Relaxed structures from a DFT study of Be on Ga's site at the coherent twin boundary on (111) in GaAs (F-43m); a rotation twin

They can include metastable forms, forms that only their symmetry keeps from distorting, and reference structures, such as a clean host or a free molecule. Many lattices were held, and may come from another functional. Learned potentials proposed many of the starting structures, and made any amorphous part.

A periodic cell with the fault and no guest (GaAs), relaxed in r2SCAN:
{"group": "P6_3mc", "cell": {"a": 4.011, "c": 72.071}, "sites": [["As", "2a", 0, 0, 0.0793], ["As", "2a", 0, 0, 0.2156], ["As", "2a", 0, 0, 0.3067], ["As", "2a", 0, 0, 0.443], ["As", "2b", "1/3", "2/3", 0.1247], ["As", "2b", "1/3", "2/3", 0.2613], ["As", "2b", "1/3", "2/3", 0.3976], ["As", "2b", "1/3", "2/3", 0.5339], ["As", "2b", "1/3", "2/3", 0.6702], ["As", "2b", "1/3", "2/3", 0.8521], ["As", "2b", "1/3", "2/3", 0.9884], ["Ga", "2a", 0, 0, 0.0452], ["Ga", "2a", 0, 0, 0.1815], ["Ga", "2a", 0, 0, 0.2727], ["Ga", "2a", 0, 0, 0.4089], ["Ga", "2b", "1/3", "2/3", 0.0907], ["Ga", "2b", "1/3", "2/3", 0.227], ["Ga", "2b", "1/3", "2/3", 0.3635], ["Ga", "2b", "1/3", "2/3", 0.4998], ["Ga", "2b", "1/3", "2/3", 0.6361], ["Ga", "2b", "1/3", "2/3", 0.8181], ["Ga", "2b", "1/3", "2/3", 0.9544]]}

A periodic cell with the fault and a point defect at one site (120 As, 1 Be and 119 Ga atoms, charge -1), relaxed in r2SCAN:
240
Lattice="12.0318 -6.9465 0 0 13.8931 0 0 0 32.7749" pbc="T T T"
Ga 6.016 -3.473 -0.001
Ga 10.032 -3.476 0.01
Ga 0.002 0.001 0.008
Ga 4.009 0.001 0.008
Ga 8.021 0 -0.001
Ga 2.006 3.471 0.008
Ga 6.011 3.47 0.009
Ga 10.027 3.473 -0.001
Ga 0.001 6.947 -0.001
Ga 4.011 6.947 0
Ga 8.022 6.946 -0.001
Ga 2.006 10.426 0.01
As 6.016 -3.472 2.449
As 8.02 -0.001 2.45
As 10.027 3.474 2.45
As 0.001 6.946 2.449
As 4.01 6.946 2.45
As 8.022 6.946 2.45
As 10.041 -3.481 2.462
As 0.008 0.005 2.455
As 4.002 0.005 2.456
As 2.005 3.464 2.456
As 6.002 3.465 2.462
As 2.005 10.437 2.462
Ga 8.024 -4.628 3.268
Ga 6.008 -1.153 3.269
Ga 10.026 -1.161 3.268
Ga 2.005 -1.146 3.328
Ga 0.01 2.31 3.327
Ga 4.001 2.31 3.328
Ga 8.018 2.318 3.268
Ga 2.005 5.78 3.269
Ga 6.017 5.785 3.268
Ga 10.035 5.794 3.268
Ga 0.004 9.263 3.268
Ga 4.007 9.264 3.268
As 8.039 -4.637 5.719
As 6.009 -1.153 5.718
As 10.041 -1.169 5.719
As 8.005 2.309 5.719
As 2.005 5.78 5.718
As 6.002 5.778 5.719
As 10.034 5.793 5.718
As 0.003 9.281 5.719
As 4.008 9.28 5.719
As 2.006 -1.006 5.766
As 0.132 2.24 5.766
As 3.88 2.24 5.766
Ga 10.086 -5.768 6.515
Ga 3.964 -2.276 6.515
Ga 8.018 -2.313 6.524
Be 2.007 1.159 6.532
Ga 5.959 1.179 6.515
Ga 10.028 1.158 6.527
Ga 0.011 4.57 6.515
Ga 4 4.571 6.515
Ga 8.025 4.633 6.524
Ga 2.006 8.1 6.524
Ga 6.017 8.105 6.527
Ga 0.048 11.619 6.515
As 2.006 1.158 8.847
As 10.038 -5.784 8.994
As 4.001 -2.308 8.994
As 8.021 -2.315 8.998
As 6.005 1.163 8.994
As 10.027 1.158 9
As 0.001 4.619 8.994
As 4.009 4.619 8.994
As 8.022 4.632 8.998
As 2.006 8.103 8.998
As 6.016 8.104 9
As 0.01 11.585 8.994
Ga 8.03 -4.635 9.808
Ga 6.009 -1.154 9.803
Ga 10.034 -1.163 9.808
Ga 2.005 -1.102 9.787
Ga 0.048 2.287 9.787
Ga 3.962 2.288 9.787
Ga 8.012 2.312 9.808
Ga 2.005 5.782 9.804
Ga 6.008 5.783 9.808
Ga 10.032 5.792 9.804
Ga 0.001 9.271 9.808
Ga 4.009 9.271 9.808
As 8.023 -4.632 12.269
As 6.014 -1.156 12.267
As 10.028 -1.158 12.269
As 2.006 -1.149 12.255
As 0.008 2.312 12.255
As 4.004 2.312 12.255
As 8.02 2.315 12.269
As 2.006 5.786 12.267
As 6.015 5.788 12.269
As 10.03 5.79 12.267
As 0.001 9.264 12.269
As 4.011 9.264 12.269
Ga 6.017 -3.471 13.082
Ga 10.036 -3.478 13.075
Ga 0.005 0.003 13.083
Ga 4.007 0.003 13.084
Ga 8.02 -0.002 13.083
Ga 2.006 3.468 13.084
Ga 6.007 3.468 13.075
Ga 10.026 3.475 13.083
Ga 0.002 6.946 13.082
Ga 4.009 6.947 13.083
Ga 8.023 6.945 13.083
Ga 2.006 10.43 13.075
As 6.017 -3.473 15.545
As 10.03 -3.475 15.54
As 0.001 0 15.546
As 4.011 0 15.546
As 8.022 0 15.546
As 2.006 3.473 15.546
As 6.014 3.472 15.54
As 10.027 3.474 15.546
As 0.001 6.947 15.545
As 4.011 6.947 15.546
As 8.022 6.946 15.546
As 2.006 10.423 15.54
Ga 10.028 -5.789 16.363
Ga 4.011 -2.315 16.363
Ga 8.024 -2.317 16.361
Ga 2.005 1.158 16.365
Ga 6.015 1.158 16.363
Ga 10.027 1.157 16.363
Ga 0 4.631 16.363
Ga 4.011 4.63 16.363
Ga 8.019 4.629 16.361
Ga 2.005 8.107 16.361
Ga 6.016 8.105 16.363
Ga 0 11.578 16.363
As 10.027 -5.789 18.824
As 4.011 -2.316 18.824
As 8.022 -2.316 18.822
As 2.006 1.158 18.825
As 6.016 1.158 18.824
As 10.027 1.158 18.824
As 0 4.631 18.824
As 4.011 4.631 18.824
As 8.021 4.631 18.823
As 2.005 8.105 18.823
As 6.016 8.104 18.824
As 0 11.577 18.824
Ga 8.021 -4.631 19.644
Ga 2.005 -1.158 19.644
Ga 6.016 -1.159 19.643
Ga 10.026 -1.158 19.644
Ga 0 2.315 19.645
Ga 4.011 2.315 19.644
Ga 8.021 2.315 19.644
Ga 2.005 5.789 19.643
Ga 6.016 5.788 19.644
Ga 10.026 5.788 19.643
Ga 0 9.262 19.644
Ga 4.011 9.262 19.644
As 8.021 -4.632 22.101
As 2.005 -1.158 22.101
As 6.016 -1.159 22.1
As 10.027 -1.158 22.101
As 0 2.315 22.102
As 4.011 2.315 22.101
As 8.021 2.315 22.101
As 2.005 5.789 22.1
As 6.016 5.788 22.101
As 10.026 5.788 22.1
As 0 9.261 22.101
As 4.011 9.262 22.101
Ga 6.016 -3.474 22.929
Ga 10.026 -3.474 22.928
Ga -0.001 -0.001 22.929
Ga 4.011 -0.001 22.928
Ga 8.021 -0.001 22.928
Ga 2.005 3.473 22.928
Ga 6.016 3.473 22.928
Ga 10.026 3.473 22.928
Ga 0 6.946 22.929
Ga 4.01 6.946 22.928
Ga 8.021 6.946 22.928
Ga 2.005 10.419 22.928
As 6.016 -3.474 25.398
As 10.027 -3.474 25.397
As 0 -0.001 25.398
As 4.011 -0.001 25.398
As 8.021 -0.001 25.398
As 2.006 3.473 25.398
As 6.016 3.473 25.398
As 10.027 3.473 25.398
As 0 6.946 25.398
As 4.011 6.946 25.398
As 8.022 6.946 25.398
As 2.006 10.419 25.397
Ga 8.022 -4.631 26.223
Ga 2.006 -1.158 26.223
Ga 6.017 -1.158 26.224
Ga 10.027 -1.158 26.223
Ga 0.001 2.315 26.223
Ga 4.011 2.315 26.223
Ga 8.022 2.315 26.223
Ga 2.006 5.789 26.224
Ga 6.017 5.788 26.223
Ga 10.027 5.788 26.224
Ga 0.001 9.262 26.223
Ga 4.011 9.262 26.223
As 8.022 -4.631 28.675
As 2.005 -1.158 28.675
As 6.017 -1.159 28.677
As 10.027 -1.159 28.675
As 0 2.315 28.675
As 4.01 2.315 28.675
As 8.02 2.315 28.675
As 2.005 5.79 28.677
As 6.015 5.788 28.675
As 10.026 5.788 28.677
As 0 9.262 28.675
As 4.01 9.262 28.675
Ga 10.027 -5.789 29.5
Ga 4.01 -2.315 29.5
Ga 8.023 -2.316 29.501
Ga 2.006 1.158 29.5
Ga 6.016 1.158 29.5
Ga 10.027 1.158 29.498
Ga 0 4.63 29.5
Ga 4.011 4.631 29.5
Ga 8.02 4.63 29.501
Ga 2.006 8.106 29.502
Ga 6.016 8.104 29.498
Ga 0.001 11.578 29.5
As 10.026 1.158 31.949
As 6.016 8.104 31.949
As 10.028 -5.79 31.952
As 4.01 -2.314 31.953
As 8.025 -2.318 31.954
As 2.005 1.158 31.951
As 6.014 1.157 31.953
As 0.002 4.63 31.953
As 4.009 4.63 31.953
As 8.017 4.629 31.954
As 2.005 8.109 31.955
As 0 11.579 31.953

A periodic cell with the fault and a point defect at one site (120 As, 1 Be and 119 Ga atoms, charge -1), relaxed in r2SCAN:
240
Lattice="12.0318 -6.9465 0 0 13.8931 0 0 0 32.7749" pbc="T T T"
Ga 6.015 -3.473 0.001
Ga 10.026 -3.475 0.001
Ga -0.001 0 -0.001
Ga 4.009 -0.001 -0.002
Ga 8.02 0 0
Ga 2.004 3.473 -0.002
Ga 6.015 3.473 -0.002
Ga 10.024 3.472 0.001
Ga 0 6.945 0.001
Ga 4.009 6.945 -0.001
Ga 8.019 6.945 0.001
Ga 2.004 10.42 0.001
As 4.007 0 2.449
As 2.003 3.472 2.449
As 6.011 3.472 2.449
As 6.012 -3.47 2.454
As 10.026 -3.476 2.454
As 8.017 -0.001 2.452
As 10.02 3.47 2.454
As 0 6.944 2.454
As 4.007 6.945 2.452
As 8.014 6.944 2.454
As 12.029 6.946 2.452
As 2.002 10.423 2.454
Ga 2.004 -1.153 3.282
Ga 6.011 -1.154 3.282
Ga 10.024 -1.159 3.274
Ga 0.003 2.313 3.282
Ga 4.008 2.315 3.278
Ga 8.013 2.313 3.282
Ga 12.029 2.315 3.274
Ga 2.006 5.784 3.282
Ga 6.009 5.784 3.282
Ga 10.023 5.788 3.274
Ga 4.007 9.262 3.274
Ga 8.018 9.261 3.274
As 10.023 -1.159 5.722
As 2.004 -1.144 5.732
As 6.01 -1.145 5.732
As 0.009 2.31 5.732
As 4.007 2.315 5.718
As 8.004 2.31 5.732
As 12.028 2.315 5.724
As 2.012 5.779 5.732
As 6.001 5.78 5.732
As 10.022 5.788 5.722
As 4.006 9.262 5.722
As 8.017 9.261 5.724
Ga 10.028 -5.787 6.547
Ga 8.013 -2.313 6.547
Ga 10.018 1.159 6.547
Ga 2.003 8.098 6.547
Ga 6.011 8.099 6.547
Ga 0.001 11.581 6.547
Ga 4.007 -2.313 6.551
Ga 12.03 -2.317 6.551
Ga 2.018 1.166 6.605
Ga 5.997 1.166 6.604
Ga 4.007 4.613 6.604
Ga 8.015 4.629 6.551
As 10.039 -5.784 9.011
As 4.007 -2.305 9.015
As 8.006 -2.305 9.012
As 10.007 1.162 9.012
As 0.006 4.626 9.015
As 8.009 4.625 9.015
As 2.005 8.088 9.012
As 6.008 8.087 9.012
As 0.009 11.588 9.012
As 2.132 1.233 9.059
As 5.882 1.233 9.059
As 4.007 4.48 9.059
Ga 10.028 -1.161 9.815
Ga 2.009 -1.097 9.805
Ga 6.005 -1.097 9.804
Ga 0.053 2.291 9.805
Be 4.007 2.315 9.823
Ga 7.96 2.291 9.805
Ga 12.028 2.315 9.816
Ga 2.051 5.751 9.804
Ga 5.963 5.751 9.805
Ga 10.018 5.785 9.815
Ga 4.007 9.268 9.815
Ga 8.017 9.261 9.816
As 4.008 2.316 12.114
As 8.02 -4.631 12.273
As 10.024 -1.157 12.274
As 2.011 -1.149 12.267
As 6.007 -1.15 12.267
As 0.009 2.318 12.267
As 8.009 2.318 12.267
As 12.031 2.316 12.273
As 2.007 5.779 12.267
As 6.011 5.778 12.267
As 10.026 5.789 12.273
As 4.009 9.262 12.273
Ga 6.013 -3.464 13.078
Ga 10.034 -3.478 13.079
Ga 0.004 0.003 13.079
Ga 8.014 0.003 13.08
Ga 4.009 0.057 13.053
Ga 2.053 3.445 13.053
Ga 5.965 3.444 13.053
Ga 10.015 3.469 13.078
Ga 0.006 6.941 13.078
Ga 4.009 6.94 13.08
Ga 8.011 6.94 13.079
Ga 2.004 10.43 13.079
As 6.017 -3.471 15.541
As 10.029 -3.474 15.542
As 0.003 0.002 15.543
As 4.011 0.009 15.524
As 8.02 0.001 15.543
As 2.014 3.47 15.524
As 6.008 3.469 15.524
As 10.025 3.473 15.541
As 0.003 6.946 15.541
As 4.012 6.945 15.544
As 8.02 6.946 15.541
As 2.006 10.423 15.542
Ga 4.011 -2.305 16.348
Ga 0.01 4.626 16.348
Ga 8.012 4.626 16.348
Ga 8.023 -2.315 16.357
Ga 2.011 1.161 16.356
Ga 6.012 1.161 16.356
Ga 10.027 1.156 16.357
Ga 4.011 4.626 16.356
Ga 2.007 8.106 16.357
Ga 6.015 8.106 16.357
Ga 10.027 8.102 16.357
Ga -0.001 11.579 16.357
As 10.029 -5.789 18.82
As 4.014 -2.311 18.813
As 8.025 -2.315 18.82
As 2.009 1.159 18.819
As 6.018 1.159 18.819
As 10.03 1.158 18.82
As 0.006 4.63 18.813
As 4.014 4.631 18.819
As 8.021 4.63 18.813
As 2.009 8.105 18.82
As 6.019 8.105 18.82
As 0.002 11.578 18.82
Ga 8.024 -4.631 19.638
Ga 2.008 -1.157 19.636
Ga 6.018 -1.157 19.636
Ga 10.033 -1.159 19.635
Ga 0.004 2.315 19.636
Ga 4.014 2.316 19.639
Ga 8.023 2.316 19.636
Ga 2.008 5.789 19.636
Ga 6.018 5.788 19.636
Ga 10.026 5.787 19.635
Ga 0.003 9.262 19.638
Ga 4.013 9.266 19.635
As 8.025 -4.631 22.097
As 2.01 -1.157 22.096
As 6.02 -1.157 22.096
As 10.032 -1.158 22.095
As 0.005 2.316 22.096
As 4.015 2.316 22.098
As 8.025 2.316 22.096
As 2.01 5.789 22.096
As 6.02 5.789 22.096
As 10.03 5.789 22.095
As 0.004 9.262 22.097
As 4.015 9.264 22.095
Ga 6.02 -3.473 22.923
Ga 10.031 -3.473 22.922
Ga 0.003 0 22.921
Ga 4.015 0 22.922
Ga 8.026 0 22.921
Ga 2.009 3.473 22.923
Ga 6.02 3.474 22.923
Ga 10.03 3.473 22.922
Ga 0.004 6.947 22.923
Ga 4.015 6.947 22.921
Ga 8.025 6.947 22.922
Ga 2.009 10.42 22.922
As 6.02 -3.473 25.394
As 10.031 -3.473 25.394
As 0.004 0 25.393
As 4.015 0 25.394
As 8.025 0 25.393
As 2.009 3.473 25.394
As 6.02 3.473 25.394
As 10.031 3.473 25.394
As 0.004 6.947 25.394
As 4.015 6.947 25.393
As 8.026 6.947 25.394
As 2.01 10.42 25.394
Ga 8.026 -4.631 26.218
Ga 2.009 -1.158 26.218
Ga 6.021 -1.158 26.218
Ga 10.031 -1.157 26.218
Ga 0.004 2.315 26.218
Ga 4.015 2.316 26.218
Ga 8.026 2.316 26.218
Ga 2.01 5.789 26.218
Ga 6.02 5.789 26.218
Ga 10.031 5.789 26.218
Ga 0.004 9.262 26.218
Ga 4.015 9.262 26.218
As 8.023 -4.632 28.673
As 2.007 -1.159 28.672
As 6.018 -1.159 28.672
As 10.028 -1.158 28.672
As 0.001 2.315 28.672
As 4.012 2.315 28.672
As 8.023 2.315 28.672
As 2.007 5.789 28.672
As 6.018 5.789 28.672
As 10.029 5.789 28.672
As 0.002 9.261 28.673
As 4.012 9.261 28.672
Ga 10.028 -5.789 29.496
Ga 4.012 -2.316 29.494
Ga 8.023 -2.316 29.496
Ga 2.007 1.157 29.495
Ga 6.018 1.157 29.495
Ga 10.028 1.157 29.496
Ga 0.001 4.631 29.494
Ga 4.013 4.631 29.495
Ga 8.024 4.631 29.495
Ga 2.007 8.104 29.496
Ga 6.018 8.104 29.496
Ga 0.002 11.577 29.496
As 12.03 -2.316 31.949
As 2.004 1.157 31.949
As 6.015 1.157 31.949
As 4.009 4.63 31.949
As 8.02 4.63 31.949
As 4.009 11.576 31.949
As 8.021 -2.317 31.951
As 10.026 1.156 31.951
As 12.03 4.63 31.951
As 2.004 8.104 31.951
As 6.014 8.104 31.951
As 10.024 8.103 31.951

A periodic cell with the fault and a point defect at one site (120 As, 1 Be and 119 Ga atoms, charge -1), relaxed in r2SCAN:
240
Lattice="12.0318 -6.9465 0 0 13.8931 0 0 0 32.7749" pbc="T T T"
Ga 4.011 0.012 0.054
Ga 2.017 3.467 0.054
Ga 6.005 3.467 0.055
As 6.013 -3.456 2.446
As 10.043 -3.479 2.446
As 0.009 0.005 2.447
As 8.012 0.005 2.446
As 10.011 3.468 2.446
As 0.013 6.935 2.446
As 4.011 6.936 2.446
As 8.008 6.936 2.446
As 2.009 10.437 2.446
As 4.011 0.152 2.495
As 2.137 3.398 2.495
As 5.885 3.398 2.496
Ga 8.021 -4.631 3.249
Ga 10.022 -1.154 3.245
Ga 2.055 -1.119 3.237
Ga 5.968 -1.119 3.237
Ga 0.058 2.339 3.236
Ga 7.965 2.339 3.237
Ga 2.015 5.728 3.237
Ga 6.008 5.728 3.237
Ga 10.032 5.792 3.246
Ga 0.001 9.262 3.249
Ga 4.011 9.256 3.245
Be 4.012 2.316 3.257
As 4.01 2.316 5.551
As 8.021 -4.631 5.706
As 10.027 -1.158 5.704
As 2.008 -1.147 5.7
As 6.013 -1.147 5.7
As 0.01 2.313 5.7
As 8.011 2.313 5.7
As 2.013 5.781 5.7
As 6.008 5.782 5.7
As 10.026 5.789 5.705
As 0 9.262 5.706
As 4.01 9.263 5.704
Ga 10.036 -5.785 6.518
Ga 4.011 -2.308 6.516
Ga 8.014 -2.309 6.518
Ga 2.054 1.186 6.492
Ga 5.968 1.187 6.493
Ga 10.018 1.161 6.518
Ga 0.006 4.628 6.516
Ga 4.012 4.576 6.493
Ga 8.016 4.628 6.516
Ga 2.007 8.095 6.517
Ga 6.014 8.096 6.518
Ga 0.008 11.584 6.518
As 10.028 -5.788 8.995
As 4.01 -2.316 8.994
As 8.018 -2.314 8.995
As 2.013 1.163 8.977
As 6.008 1.163 8.978
As 10.024 1.159 8.994
As -0.001 4.631 8.993
As 4.01 4.622 8.978
As 8.021 4.631 8.994
As 2.005 8.102 8.994
As 6.015 8.102 8.995
As 0.001 11.579 8.995
Ga 8.02 -4.631 9.811
Ga 10.025 -1.158 9.811
Ga 2.007 -1.15 9.806
Ga 6.012 -1.15 9.806
Ga 0.007 2.313 9.806
Ga 4.01 2.315 9.815
Ga 8.012 2.314 9.806
Ga 2.01 5.782 9.806
Ga 6.009 5.782 9.806
Ga 10.026 5.789 9.812
Ga -0.001 9.262 9.811
Ga 4.01 9.262 9.811
As 8.02 -4.631 12.272
As 2.005 -1.155 12.268
As 6.015 -1.156 12.268
As 10.026 -1.158 12.272
As 0.001 2.315 12.268
As 4.01 2.316 12.274
As 8.018 2.315 12.269
As 2.006 5.787 12.268
As 6.014 5.787 12.268
As 10.026 5.789 12.272
As 0 9.262 12.271
As 4.01 9.262 12.272
Ga 6.015 -3.472 13.087
Ga 10.027 -3.474 13.087
Ga 0 0 13.089
Ga 4.01 0 13.09
Ga 8.019 0 13.089
Ga 2.005 3.473 13.09
Ga 6.014 3.473 13.091
Ga 10.024 3.472 13.088
Ga 0.001 6.945 13.087
Ga 4.01 6.945 13.089
Ga 8.018 6.945 13.087
Ga 2.005 10.422 13.087
As 6.015 -3.473 15.548
As 10.026 -3.474 15.548
As 0 0 15.55
As 8.021 0 15.549
As 10.026 3.473 15.549
As 0 6.946 15.548
As 4.01 6.946 15.549
As 8.02 6.946 15.548
As 2.005 10.42 15.548
As 4.01 -0.001 15.551
As 2.005 3.473 15.55
As 6.016 3.473 15.551
Ga 10.026 -5.789 16.369
Ga 4.01 -2.316 16.37
Ga 8.021 -2.316 16.369
Ga 2.005 1.157 16.37
Ga 6.015 1.157 16.37
Ga 10.026 1.157 16.369
Ga -0.001 4.631 16.37
Ga 4.01 4.631 16.37
Ga 8.021 4.631 16.37
Ga 2.004 8.104 16.369
Ga 6.015 8.104 16.369
Ga -0.001 11.577 16.369
As 10.026 -5.789 18.828
As 4.011 -2.316 18.829
As 8.021 -2.316 18.828
As 2.005 1.158 18.829
As 6.016 1.157 18.828
As 10.027 1.158 18.828
As 0 4.631 18.829
As 4.011 4.631 18.828
As 8.022 4.631 18.829
As 2.005 8.104 18.828
As 6.016 8.104 18.828
As 0 11.577 18.828
Ga 8.021 -4.631 19.649
Ga 2.005 -1.158 19.65
Ga 6.016 -1.158 19.649
Ga 10.026 -1.158 19.649
Ga 0 2.315 19.65
Ga 4.01 2.315 19.65
Ga 8.021 2.315 19.65
Ga 2.005 5.789 19.65
Ga 6.016 5.788 19.649
Ga 10.027 5.789 19.65
Ga 0 9.261 19.649
Ga 4.011 9.261 19.649
As 8.022 -4.631 22.104
As 2.006 -1.158 22.105
As 6.017 -1.158 22.104
As 10.027 -1.158 22.104
As 0.001 2.315 22.105
As 4.011 2.315 22.104
As 8.022 2.315 22.105
As 2.006 5.789 22.104
As 6.016 5.789 22.104
As 10.028 5.789 22.105
As 0.001 9.262 22.104
As 4.011 9.262 22.104
Ga 6.016 -3.473 22.933
Ga 10.027 -3.473 22.933
Ga 0 0 22.935
Ga 4.011 0 22.933
Ga 8.022 0 22.934
Ga 2.006 3.473 22.933
Ga 6.016 3.473 22.933
Ga 10.027 3.473 22.933
Ga 0 6.946 22.933
Ga 4.011 6.947 22.934
Ga 8.022 6.946 22.933
Ga 2.006 10.419 22.933
As 6.017 -3.472 25.4
As 10.028 -3.473 25.401
As 0 -0.001 25.403
As 4.012 0 25.4
As 8.023 0 25.402
As 2.007 3.473 25.4
As 6.017 3.473 25.4
As 10.027 3.473 25.401
As 0.002 6.946 25.4
As 4.012 6.948 25.402
As 8.022 6.946 25.401
As 2.007 10.42 25.4
Ga 8.022 -4.631 26.226
Ga 2.007 -1.157 26.228
Ga 6.017 -1.157 26.228
Ga 10.03 -1.158 26.229
Ga 0.002 2.316 26.228
Ga 4.012 2.316 26.228
Ga 8.022 2.316 26.228
Ga 2.007 5.789 26.228
Ga 6.017 5.788 26.228
Ga 10.027 5.788 26.23
Ga 0.001 9.262 26.226
Ga 4.012 9.264 26.23
As 8.022 -4.631 28.676
As 2.006 -1.156 28.679
As 6.016 -1.156 28.679
As 10.032 -1.161 28.681
As 0.003 2.315 28.679
As 4.011 2.315 28.677
As 8.02 2.315 28.679
As 2.008 5.787 28.679
As 6.015 5.787 28.679
As 10.023 5.786 28.681
As 0.001 9.262 28.676
As 4.012 9.267 28.681
Ga 10.028 -5.789 29.5
Ga 4.012 -2.309 29.511
Ga 8.022 -2.315 29.5
Ga 2.008 1.159 29.509
Ga 6.015 1.159 29.509
Ga 10.027 1.157 29.5
Ga 0.007 4.628 29.511
Ga 4.012 4.629 29.509
Ga 8.017 4.628 29.511
Ga 2.007 8.104 29.5
Ga 6.017 8.104 29.5
Ga 0.001 11.578 29.5
As 2.007 8.103 31.95
As 10.028 -5.789 31.95
As 4.011 -2.299 31.964
As 8.021 -2.314 31.95
As 2.013 1.162 31.957
As 6.008 1.163 31.957
As 10.026 1.157 31.95
As 0.015 4.623 31.964
As 4.011 4.621 31.957
As 8.007 4.622 31.964
As 6.015 8.104 31.95
As 0.001 11.579 31.95
Ga 6.013 -3.472 32.769
Ga 10.03 -3.47 32.769
Ga 0.008 0.004 32.771
Ga 8.014 0.005 32.77
Ga 10.024 3.476 32.769
Ga 0 6.943 32.77
Ga 4.011 6.937 32.77
Ga 8.023 6.943 32.769
Ga 2.01 10.421 32.769
